Relaxed structures from a DFT study of these cases:
- an O vacancy with added NH near the interface of amorphous Al2O3 on amorphous InGaZnO4
- an O vacancy near the interface of amorphous Al2O3 on amorphous InGaZnO4

They can include metastable forms and reference structures, such as a clean host or a free molecule. Learned potentials proposed many of the starting structures, and made any amorphous part.

A periodic cell (Al52Ga20HIn20NO157Zn20, charge +2), relaxed in r2SCAN:
271
Lattice="11 0 0 0 11 0 0 0 25.6374" pbc="T T T"
O 7.586 9.488 0.248
Ga 8.31 3.752 0.312
O 0.291 9.922 0.263
In 2.595 3.956 0.496
O 5.7 7.189 0.643
Zn 6.955 0.264 0.674
Zn 3.568 0.53 0.682
Ga 5.711 5.31 1.074
O 8.976 5.329 1.096
In 3.588 7.513 1.1
In 9.423 9.089 1.064
O 5.869 3.249 1.171
In 10.956 6.147 1.173
O 1.404 7.72 1.16
O 3.857 5.383 1.355
O 3.121 2.203 1.642
O 9.111 2.659 1.604
Zn 0.009 2.909 1.645
O 3.349 9.817 1.622
O 0.447 0.984 1.761
Zn 1.472 9.639 1.859
O 0.94 4.491 2.194
O 5.828 0.28 2.36
Ga 5.769 2.12 2.548
O 8.806 10.605 2.477
O 9.638 7.546 2.558
O 6.407 5.584 2.87
Zn 8.453 5.815 2.942
Ga 10.38 0.321 3.076
O 4.314 7.712 3.116
Ga 2.839 2.022 3.429
Zn 8.834 2.896 3.485
O 0.39 9.733 3.514
In 4.287 9.896 3.502
O 7.143 2.112 3.789
O 1.04 6.731 3.756
O 4.586 2.706 3.876
Zn 4.968 4.721 3.935
Ga 1.345 4.886 3.978
Ga 10.715 7.992 4
In 7.382 10.931 4.1
O 2.923 0.377 4.203
O 9.345 4.549 4.269
Zn 2.862 7.143 4.265
In 6.047 7.34 4.307
O 1.643 3.017 4.356
O 10.094 1.461 4.494
O 6.019 9.416 4.532
O 3.206 5.215 4.593
O 7.937 6.92 5.028
Zn 1.599 10.189 5.02
O 2.962 8.845 5.154
Ga 5.728 2.445 5.448
O 6.153 4.255 5.514
O 8.707 10.043 5.526
Zn 0.093 2.955 5.611
O 10.656 8.145 5.815
O 6.664 0.96 5.917
O 0.833 4.881 5.905
In 8.235 4.995 5.946
O 5.134 6.838 6.181
In 2.783 4.017 6.365
In 9.777 0.521 6.46
O 4.146 2.284 6.552
In 8.655 8.224 6.629
Zn 0.264 6.505 6.71
O 0.844 10.726 6.744
In 3.888 8.268 6.927
Zn 2.713 0.893 7.033
O 9.717 2.597 7.032
O 1.48 2.481 7.119
O 4.237 10.361 7.337
Zn 5.633 5.355 7.383
O 9.377 6.284 7.393
In 6.377 10.782 7.535
O 1.757 7.622 7.599
O 7.393 4.395 7.787
O 7.051 8.831 7.918
Ga 0.823 9.231 7.859
O 4.005 4.458 8.027
O 8.422 0.391 8.123
In 8.04 2.514 8.468
Ga 4.378 2.617 8.481
O 6.04 1.737 8.619
O 10.129 9.038 8.622
In 0.199 3.001 8.707
Zn 8.498 5.495 9.01
O 4.18 8.281 9.047
O 3.248 1.106 9.065
Ga 3.865 10.204 9.217
O 1.957 9.706 9.341
O 5.954 6.016 9.388
Zn 2.32 7.516 9.532
O 10.869 1.151 9.64
O 9.398 3.786 9.613
In 6.248 8.074 9.694
O 1.661 3.856 9.891
In 9.307 10.876 9.947
Zn 1.565 0.451 10.067
Ga 10.029 7.901 10.125
O 8.371 7.059 10.211
O 5.508 10.293 10.195
O 4.456 3.245 10.306
Ga 4.7 5.085 10.34
O 0.553 6.937 10.36
Zn 6.069 1.261 10.534
O 8.03 1.477 10.594
O 3.329 6.339 10.793
Ga 2.789 2.893 11.088
O 9.808 9.373 11.306
In 1.161 5.273 11.46
In 9.226 2.845 11.605
O 2.118 1.299 11.69
Zn 7.659 6.298 11.925
O 5.786 5.064 11.963
Ga 4.086 7.542 11.993
O 5.912 7.91 11.972
O 3.366 9.297 11.982
O 5.213 1.331 12.23
O 0.029 3.591 12.154
Zn 4.948 10.438 12.301
O 2.712 4.165 12.386
O 8.45 4.651 12.453
O 10.061 1.19 12.884
Ga 0.916 1.316 13.08
Ga 9.783 8.962 13.11
N 5.498 4.325 13.202
O 8.306 7.786 13.215
O 0.55 8.259 13.433
Ga 2.155 9.238 13.368
Ga 5.878 2.372 13.525
O 0.675 5.596 13.596
O 3.434 7.034 13.582
Zn 3.679 5.013 13.725
Ga 6.645 8.38 13.737
H 6.099 4.84 13.837
O 7.687 2.48 13.92
Al 0.178 3.967 13.878
O 6.151 10.145 13.924
O 1.477 10.822 14.006
Al 8.194 4.186 14.097
O 1.14 2.604 14.349
O 9.533 9.967 14.6
Al 0.639 6.937 14.659
In 9.28 1.107 14.85
O 9.709 3.872 14.881
O 7.466 5.543 15.017
O 3.065 9.177 15.033
O 5.313 1.62 15.203
O 5.774 7.618 15.253
Al 3.647 7.499 15.395
Al 6.108 0.014 15.5
O 4.149 5.72 15.593
O 10.187 7.207 15.6
Al 1.997 10.445 15.746
O 3.116 3.475 15.838
O 1.968 6.755 15.759
Al 5.861 5.785 15.951
Al 9.883 8.974 16.041
O 7.741 0.335 16.131
Al 1.455 2.536 16.128
Al 8.608 6.524 16.153
O 2.346 1.037 16.318
Al 2.462 5.084 16.276
O 10.61 1.879 16.436
Al 4.615 2.775 16.427
O 0.766 4.275 16.404
O 8.232 8.316 16.36
O 0.5 9.654 16.405
Al 9.964 3.595 16.724
O 5.853 4.089 16.682
O 5.508 9.839 16.705
Al 6.563 8.35 16.915
O 8.159 2.728 17.201
O 8.941 5.098 17.173
O 6.77 6.479 17.34
O 3.988 7.717 17.326
Al 7.363 4.2 17.624
O 2.747 10.155 17.646
Al 7.907 1.085 17.75
O 4.358 1.944 17.929
Al 4.247 9.367 17.874
O 2.62 5.251 18.006
O 1.582 2.559 18.122
Al 0.998 9.57 18.13
Al 2.67 1.062 18.181
Al 2.811 6.927 18.437
O 10.319 3.479 18.557
Al 1.161 4.319 18.625
O 1.414 7.944 18.605
O 10.224 9.075 18.601
O 6.507 0.512 18.656
O 9.357 0.754 18.706
Al 10.915 1.774 18.709
O 6.759 8.563 18.691
O 0.915 0.2 18.858
O 0.103 5.745 18.861
Al 7.225 6.835 19.138
O 7.486 4.711 19.306
Al 9.464 5.038 19.256
O 8.952 6.834 19.327
Al 10.721 7.423 19.301
Al 5.157 1.505 19.495
O 4.578 9.356 19.653
Al 9.498 10.28 19.682
Al 6.404 9.983 19.837
O 3.398 0.865 19.882
O 3.498 6.778 20.041
O 5.982 6.398 20.322
O 1.85 4.276 20.372
O 0.455 1.904 20.488
O 6.023 2.802 20.457
O 8.017 10.187 20.541
Al 0.984 0.191 20.76
Al 6.178 4.626 20.784
Al 4.884 7.763 20.81
O 5.608 0.356 20.908
O 2.075 9.759 20.856
O 9.79 4.72 20.973
O 0.138 7.455 21.024
Al 3.772 10.449 20.987
Al 2.962 5.472 21.095
O 10.457 10.367 21.113
Al 1.303 3.014 21.496
O 6.247 8.776 21.471
O 4.402 4.564 21.625
Al 6.63 1.668 21.835
Al 1.686 8.179 21.803
Al 0.093 5.778 21.858
O 3.647 8.332 22.038
O 1.868 6.3 22.208
Al 7.623 9.626 22.173
O 8.29 2.351 22.265
O 7.206 4.87 22.297
Al 8.887 4.204 22.417
O 2.705 2.464 22.501
O 1.02 0.463 22.565
O 0.461 3.993 22.666
O 3.891 10.963 22.779
Al 4.162 3.37 22.915
Al 10.625 10.243 22.907
O 7.021 0.115 23.039
O 9.085 9.082 23.024
O 5.63 2.402 23.134
O 9.807 5.939 23.124
Al 2.487 0.871 23.329
O 0.785 8.858 23.299
O 5.047 6.475 23.542
Al 6.591 5.777 23.703
Al 4.163 7.941 23.66
Al 9.297 7.463 23.79
Al 5.372 10.856 23.76
Al 8.722 1.723 23.886
O 10.018 0.538 24.213
O 9.332 3.545 24.223
O 7.594 7.176 24.209
O 5.382 9.149 24.269
Al 0.114 3.95 24.357
O 4.076 3.498 24.682
O 2.849 8.056 24.795
O 2.165 0.538 24.986
Al 5.732 2.671 25.021
Al 1.064 8.4 25.035
O 6.701 4.619 25.086
O 5.216 0.833 25.25
O 7.518 1.967 25.192
O 1.016 5.165 25.233
Al 6.575 8.236 25.214
O 10.284 7.669 25.256
O 0.614 2.59 25.361
Al 0.462 0.755 25.52

A periodic cell (Al52Ga20HIn20NO157Zn20, charge +4, net moment 2 μB), relaxed in r2SCAN:
271
Lattice="11 0 0 0 11 0 0 0 25.6374" pbc="T T T"
Ga 8.292 3.709 0.296
O 7.542 9.467 0.319
O 0.258 9.908 0.263
O 5.542 7.139 0.388
In 2.571 3.944 0.486
Zn 6.914 0.26 0.69
Zn 3.551 0.521 0.68
Ga 5.679 5.312 1.014
O 8.912 5.313 1.039
In 10.91 6.128 1.145
In 3.529 7.496 1.118
O 1.37 7.707 1.148
In 9.404 9.084 1.078
O 5.908 3.288 1.164
O 3.832 5.358 1.392
O 3.145 2.207 1.648
O 9.116 2.64 1.6
Zn 0.009 2.901 1.643
O 3.319 9.823 1.644
O 0.453 0.976 1.762
Zn 1.444 9.643 1.848
O 0.907 4.502 2.194
O 5.801 0.305 2.384
Ga 5.734 2.148 2.531
O 8.785 10.611 2.487
O 9.627 7.522 2.551
O 6.39 5.671 2.794
Zn 8.419 5.808 2.888
Ga 10.361 0.333 3.064
O 4.333 7.738 3.096
Ga 2.838 2.039 3.432
Zn 8.828 2.909 3.469
O 0.364 9.738 3.505
In 4.269 9.925 3.514
O 7.117 2.157 3.774
Zn 4.945 4.778 3.842
O 1.053 6.761 3.767
O 4.576 2.756 3.874
Ga 1.327 4.917 3.967
Ga 10.702 7.99 3.993
In 7.366 10.971 4.098
O 9.349 4.58 4.216
O 2.934 0.424 4.274
Zn 2.88 7.167 4.266
In 6.064 7.391 4.296
O 1.652 3.047 4.361
O 10.087 1.48 4.481
O 3.203 5.241 4.584
O 5.996 9.468 4.572
O 7.937 6.956 5.035
Zn 1.576 10.199 4.993
O 2.958 8.873 5.145
Ga 5.774 2.519 5.405
O 6.166 4.338 5.443
O 8.659 10.07 5.549
Zn 0.11 2.959 5.608
O 10.655 8.177 5.812
O 6.718 1.055 5.934
O 0.827 4.899 5.905
In 8.292 5.031 5.914
O 5.122 6.892 6.15
In 2.782 4.024 6.315
In 9.78 0.541 6.434
O 4.201 2.365 6.574
In 8.658 8.244 6.631
Zn 0.281 6.537 6.702
O 0.849 10.766 6.724
In 3.877 8.303 6.921
Zn 2.759 0.91 6.977
O 9.758 2.614 7.03
O 1.529 2.498 7.131
Zn 5.7 5.378 7.225
O 4.266 10.394 7.335
O 9.389 6.306 7.389
In 6.422 10.781 7.471
O 1.758 7.66 7.601
O 7.401 4.397 7.73
Ga 0.826 9.27 7.821
O 7.069 8.851 7.947
O 4.025 4.545 7.997
O 8.451 0.414 8.111
In 8.044 2.52 8.429
Ga 4.418 2.576 8.487
O 10.146 9.08 8.616
O 6.063 1.706 8.651
In 0.227 3.03 8.705
Zn 8.486 5.5 8.98
O 4.18 8.295 9.042
O 3.28 1.117 9.077
Ga 3.893 10.224 9.213
O 1.965 9.748 9.323
O 5.951 6.021 9.364
O 9.389 3.798 9.583
Zn 2.274 7.65 9.566
O 10.881 1.216 9.707
In 6.252 8.06 9.701
Ga 4.391 5.17 9.769
O 1.714 3.894 9.889
In 9.338 10.893 9.926
Zn 1.587 0.497 10.059
Ga 10.053 7.94 10.104
O 8.41 7.071 10.192
O 4.468 3.358 10.259
O 5.501 10.262 10.262
O 0.562 6.977 10.387
Zn 6.108 1.212 10.561
O 8.037 1.455 10.601
O 3.283 6.332 10.736
Ga 2.848 2.921 11.102
O 9.823 9.396 11.304
In 1.177 5.296 11.458
In 9.225 2.846 11.551
O 2.142 1.334 11.7
Zn 7.973 6.39 11.971
Ga 4.107 7.46 11.976
O 5.94 7.752 11.991
O 3.374 9.216 11.954
O 10.995 3.639 12.101
O 5.16 1.326 12.233
Zn 4.925 10.402 12.279
O 2.713 4.167 12.422
O 8.315 4.603 12.422
O 5.645 4.806 12.383
O 10.047 1.23 12.891
Ga 0.901 1.301 13.059
Ga 9.813 9.012 13.11
O 8.336 7.835 13.242
Ga 2.145 9.151 13.316
N 5.441 4.155 13.415
O 0.526 8.216 13.441
Ga 5.855 2.182 13.636
O 0.648 5.577 13.606
O 3.409 7.001 13.566
Ga 6.623 8.333 13.738
Al 0.122 3.95 13.829
Zn 3.527 5.007 13.825
O 6.128 10.114 13.909
O 1.415 10.742 13.922
O 7.63 2.445 13.957
Al 8.113 4.165 14.095
O 1.137 2.628 14.32
O 9.528 9.976 14.614
Al 0.596 6.908 14.683
In 9.258 1.103 14.849
O 9.668 3.837 14.85
O 7.469 5.54 15.011
O 3.027 9.133 15.007
H 3.002 1.284 15.125
O 5.726 7.572 15.238
O 5.224 1.521 15.284
Al 3.637 7.473 15.405
Al 6.108 10.935 15.52
O 4.13 5.679 15.604
O 10.159 7.198 15.639
O 1.956 6.716 15.743
Al 1.917 10.343 15.687
O 2.453 1.034 15.879
O 3.103 3.443 15.912
Al 5.867 5.706 15.89
O 7.728 0.309 16.126
Al 1.412 2.545 16.123
Al 9.818 8.958 16.054
Al 8.576 6.501 16.183
Al 2.45 5.082 16.34
O 8.166 8.295 16.35
O 10.637 1.845 16.392
O 0.451 9.646 16.423
Al 4.602 2.743 16.538
O 0.759 4.258 16.469
Al 9.938 3.557 16.716
O 5.85 4.023 16.697
O 5.474 9.792 16.683
Al 6.488 8.284 16.923
O 8.187 2.687 17.166
O 8.938 5.057 17.168
O 6.741 6.412 17.328
O 3.941 7.747 17.328
O 2.684 10.305 17.544
Al 7.373 4.156 17.62
Al 7.885 1.054 17.754
Al 4.174 9.428 17.834
O 4.272 1.859 18.008
O 1.582 2.425 18.04
O 2.621 5.263 18.061
Al 0.965 9.545 18.153
Al 2.65 1.027 18.453
Al 2.882 6.934 18.548
O 6.482 0.507 18.646
O 10.343 3.437 18.551
Al 1.133 4.302 18.611
O 1.452 7.939 18.638
O 10.216 9.041 18.608
O 9.347 0.708 18.691
Al 10.882 1.728 18.736
O 6.701 8.51 18.682
O 0.901 0.165 18.905
O 0.085 5.72 18.868
Al 7.195 6.831 19.134
O 7.521 4.597 19.305
Al 9.441 5.004 19.262
O 8.924 6.799 19.291
Al 10.7 7.389 19.304
O 4.514 9.541 19.545
Al 5.147 1.418 19.571
Al 9.456 10.235 19.687
Al 6.319 9.904 19.837
O 3.354 0.857 20.076
O 3.579 6.727 20.151
O 1.843 4.199 20.345
O 6.049 6.288 20.351
O 0.43 1.876 20.494
O 6.01 2.753 20.464
O 7.966 10.1 20.5
Al 0.924 0.159 20.81
Al 6.226 4.535 20.762
O 1.962 9.704 20.833
O 5.666 0.32 20.958
O 9.771 4.7 20.977
O 0.075 7.43 21.031
Al 3.698 10.263 21.049
Al 2.936 5.39 21.101
O 10.377 10.375 21.14
Al 4.99 7.43 21.256
Al 1.268 2.985 21.509
O 6.214 8.737 21.465
O 4.383 4.495 21.651
Al 6.653 1.635 21.821
Al 1.618 8.151 21.795
Al 0.051 5.761 21.866
O 3.608 8.469 22.021
O 1.843 6.28 22.175
Al 7.597 9.612 22.157
O 8.286 2.34 22.254
O 7.189 4.82 22.299
Al 8.877 4.181 22.434
O 2.642 2.434 22.537
O 0.977 0.418 22.595
O 0.438 3.989 22.662
O 3.863 10.952 22.802
Al 4.134 3.28 22.903
Al 10.571 10.212 22.931
O 5.102 6.712 23.046
O 9.045 9.058 23.033
O 7.088 0.121 23.069
O 5.586 2.278 23.138
O 9.768 5.917 23.133
Al 2.451 0.834 23.341
O 0.738 8.821 23.302
Al 6.529 5.813 23.616
Al 4.133 8.104 23.661
Al 5.381 10.976 23.733
Al 9.256 7.441 23.793
Al 8.672 1.666 23.868
O 9.984 0.514 24.234
O 9.317 3.516 24.221
O 7.535 7.183 24.181
O 5.389 9.239 24.255
Al 0.093 3.928 24.355
O 4.064 3.508 24.663
O 2.829 8.04 24.788
O 2.14 0.508 25.002
Al 5.72 2.702 25.018
O 6.576 4.641 24.99
Al 1.028 8.382 25.034
O 7.495 1.989 25.189
O 0.995 5.154 25.223
Al 6.552 8.277 25.186
O 5.209 0.861 25.286
O 10.239 7.655 25.262
O 0.617 2.578 25.361
Al 0.437 0.743 25.52

A periodic cell (Al52Ga20HIn20NO157Zn20, charge +2), relaxed in r2SCAN:
271
Lattice="11 0 0 0 11 0 0 0 25.6374" pbc="T T T"
O 0.262 9.903 0.25
Ga 8.295 3.704 0.304
O 7.56 9.47 0.292
O 5.563 7.141 0.393
In 2.556 3.919 0.487
Zn 6.91 0.247 0.688
Zn 3.558 0.515 0.665
Ga 5.669 5.3 1.024
O 8.915 5.301 1.059
In 10.92 6.116 1.144
In 3.53 7.488 1.081
O 1.372 7.702 1.117
In 9.413 9.077 1.078
O 5.912 3.26 1.185
O 3.819 5.356 1.333
O 3.121 2.186 1.637
O 9.093 2.624 1.612
Zn 10.987 2.867 1.648
O 3.338 9.798 1.599
O 0.429 0.948 1.761
Zn 1.462 9.642 1.833
O 0.914 4.455 2.171
O 5.813 0.283 2.365
O 9.643 7.499 2.526
O 8.802 10.579 2.499
Ga 5.793 2.116 2.565
O 6.379 5.605 2.804
Zn 8.432 5.777 2.928
Ga 10.377 0.286 3.104
O 4.337 7.691 3.053
Ga 2.845 1.993 3.426
Zn 8.85 2.842 3.502
O 0.395 9.694 3.49
In 4.285 9.873 3.482
O 1.067 6.694 3.686
O 7.15 2.077 3.831
O 4.59 2.675 3.889
Zn 4.98 4.695 3.911
Ga 1.327 4.854 3.957
Ga 10.738 7.94 3.959
In 7.386 10.912 4.148
O 2.92 0.348 4.199
O 9.369 4.523 4.223
Zn 2.894 7.09 4.21
In 6.062 7.319 4.279
O 1.645 2.988 4.354
O 10.11 1.437 4.516
O 6.03 9.381 4.479
O 3.207 5.17 4.564
O 7.949 6.861 4.987
Zn 1.597 10.135 5.01
O 2.958 8.789 5.094
Ga 5.724 2.416 5.479
O 6.174 4.228 5.475
O 8.757 10.049 5.52
Zn 0.116 2.912 5.632
O 10.663 8.088 5.761
O 0.831 4.875 5.882
In 8.33 4.957 5.942
O 6.591 0.898 5.965
O 5.088 6.79 6.102
In 2.769 4.004 6.345
In 9.79 0.508 6.527
O 4.146 2.335 6.613
In 8.682 8.196 6.578
Zn 0.283 6.5 6.733
O 0.872 10.709 6.727
In 3.862 8.226 6.886
Zn 2.715 0.871 7.024
O 9.7 2.614 7.03
O 1.494 2.498 7.164
Zn 5.704 5.317 7.234
O 4.172 10.316 7.269
O 9.4 6.253 7.395
O 1.738 7.625 7.622
In 6.36 10.732 7.629
O 7.411 4.381 7.74
O 7.032 8.729 7.766
Ga 0.847 9.261 7.902
O 4.013 4.53 8.024
O 8.402 0.386 8.153
In 8.002 2.508 8.503
Ga 4.339 2.561 8.567
O 10.134 9.062 8.586
O 6.014 1.785 8.704
In 0.137 3.018 8.726
O 3.284 1.024 9.046
Zn 8.468 5.484 9.027
O 4.176 8.203 8.995
Ga 3.875 10.12 9.158
O 10.947 1.06 9.425
O 5.994 5.96 9.362
O 1.97 9.678 9.396
Zn 2.261 7.513 9.589
In 6.294 8.019 9.596
O 9.327 3.765 9.67
Ga 4.419 5.158 9.813
O 5.681 10.21 9.822
O 1.463 4.015 9.944
In 9.353 10.938 9.998
Zn 1.637 0.493 10.068
Ga 10.02 7.981 10.112
O 8.374 7.126 10.159
O 4.244 3.374 10.319
O 0.489 6.958 10.402
Zn 6.079 1.052 10.563
O 7.997 1.441 10.591
O 3.365 6.339 10.754
Ga 2.606 3.135 11.191
O 9.879 9.427 11.313
In 0.663 5.256 11.571
O 2.045 1.448 11.655
In 8.981 2.836 11.75
Ga 4.202 7.463 11.95
O 3.46 9.235 11.917
Zn 7.901 6.526 12.004
O 6.029 7.725 12.008
O 5.126 1.182 12.18
O 10.822 3.468 12.309
O 8.388 4.778 12.384
O 2.288 4.325 12.528
Zn 4.75 10.434 12.646
O 9.988 0.972 12.795
Ga 0.821 1.236 13.012
N 5.201 4.095 13.143
O 8.401 7.991 13.233
Ga 9.862 9.186 13.17
Ga 2.218 8.994 13.312
Ga 5.706 2.344 13.466
O 3.362 7.118 13.514
O 0.516 8.239 13.477
O 7.588 2.477 13.633
Zn 3.629 5.029 13.616
O 0.144 5.624 13.661
Ga 6.699 8.365 13.78
O 1.549 10.697 13.815
O 6.186 4.839 13.942
Al 7.949 4.312 14.037
O 6.154 10.118 13.979
Al 0.063 3.922 14.074
O 0.997 2.45 14.354
Al 0.496 6.927 14.721
O 9.573 10.076 14.732
In 9.194 1.233 14.776
O 9.464 3.574 14.889
O 3.119 9.151 15.012
O 7.825 5.732 15.136
O 5.199 1.53 15.224
O 5.779 7.569 15.225
H 3.165 1.282 15.328
Al 3.655 7.453 15.395
Al 6.115 0.001 15.545
O 4.141 5.703 15.554
Al 5.961 5.659 15.576
O 1.951 6.714 15.645
Al 1.959 10.358 15.579
O 2.458 1.02 15.941
O 3.092 3.417 15.896
O 10.261 7.34 15.878
O 7.714 0.479 16.118
Al 1.415 2.541 16.106
O 0.696 4.267 16.087
Al 2.48 5.077 16.212
Al 9.863 9.082 16.205
Al 8.69 6.62 16.36
O 8.191 8.404 16.434
O 0.549 9.732 16.412
Al 4.659 2.806 16.451
O 10.658 1.847 16.567
O 5.901 4.065 16.613
Al 9.885 3.551 16.736
O 5.523 9.799 16.697
Al 6.5 8.249 16.915
O 8.175 2.812 17.299
O 9.056 5.114 17.277
O 6.808 6.382 17.332
O 3.947 7.744 17.322
Al 7.358 4.354 17.584
O 2.773 10.318 17.597
Al 7.886 1.151 17.767
Al 4.23 9.411 17.845
O 4.346 1.927 17.954
O 1.648 2.525 18.021
O 2.553 5.263 17.963
Al 1.075 9.606 18.115
Al 2.72 1.085 18.362
O 10.44 3.503 18.543
Al 2.87 6.915 18.501
O 10.25 9.107 18.51
Al 10.906 1.751 18.596
O 1.475 7.978 18.625
O 6.507 0.516 18.651
O 9.342 0.752 18.695
Al 1.19 4.301 18.711
O 6.669 8.486 18.695
O 0.938 0.224 18.853
O 0.169 5.756 18.95
Al 7.216 6.813 19.134
Al 9.489 5.053 19.212
O 8.97 6.869 19.24
O 7.515 4.715 19.312
Al 10.744 7.447 19.265
Al 5.184 1.466 19.53
O 4.541 9.53 19.575
Al 9.47 10.265 19.637
Al 6.34 9.92 19.82
O 3.41 0.908 20.011
O 3.578 6.714 20.113
O 0.446 1.92 20.435
O 1.911 4.197 20.386
O 6.063 6.339 20.389
O 6.038 2.799 20.453
O 7.994 10.075 20.472
Al 0.924 0.214 20.75
Al 6.255 4.581 20.76
O 1.983 9.769 20.81
O 5.695 0.361 20.948
O 9.762 4.749 20.949
O 0.08 7.509 21.01
Al 3.716 10.332 21.003
Al 2.962 5.418 21.131
O 10.395 10.394 21.093
Al 4.987 7.488 21.224
Al 1.266 2.98 21.512
O 6.208 8.788 21.497
O 4.403 4.519 21.685
Al 6.667 1.676 21.798
Al 0.039 5.815 21.816
Al 1.631 8.2 21.768
O 3.587 8.473 22.002
Al 7.618 9.635 22.139
O 8.303 2.363 22.241
O 1.823 6.308 22.154
O 7.206 4.833 22.311
Al 8.905 4.206 22.423
O 2.647 2.448 22.544
O 0.971 0.47 22.552
O 0.397 3.981 22.643
O 3.87 10.969 22.774
Al 4.145 3.281 22.907
Al 10.585 10.239 22.889
O 5.103 6.74 23.046
O 9.063 9.074 23.011
O 7.125 0.147 23.063
O 5.596 2.274 23.132
O 9.775 5.948 23.103
Al 2.447 0.838 23.323
O 0.759 8.867 23.283
Al 6.521 5.822 23.618
Al 4.135 8.131 23.638
Al 5.398 0.001 23.701
Al 8.657 1.657 23.85
Al 9.255 7.459 23.777
O 9.989 0.52 24.211
O 9.31 3.534 24.226
O 7.539 7.191 24.172
O 5.389 9.262 24.249
Al 0.089 3.917 24.345
O 4.064 3.485 24.668
O 2.828 8.048 24.759
O 2.136 0.501 24.982
Al 5.721 2.697 25.031
O 6.557 4.642 24.998
Al 1.026 8.39 25.013
O 7.497 1.99 25.183
O 0.99 5.142 25.209
O 10.245 7.657 25.24
Al 6.551 8.286 25.173
O 5.213 0.858 25.268
O 0.606 2.566 25.357
Al 0.433 0.732 25.514
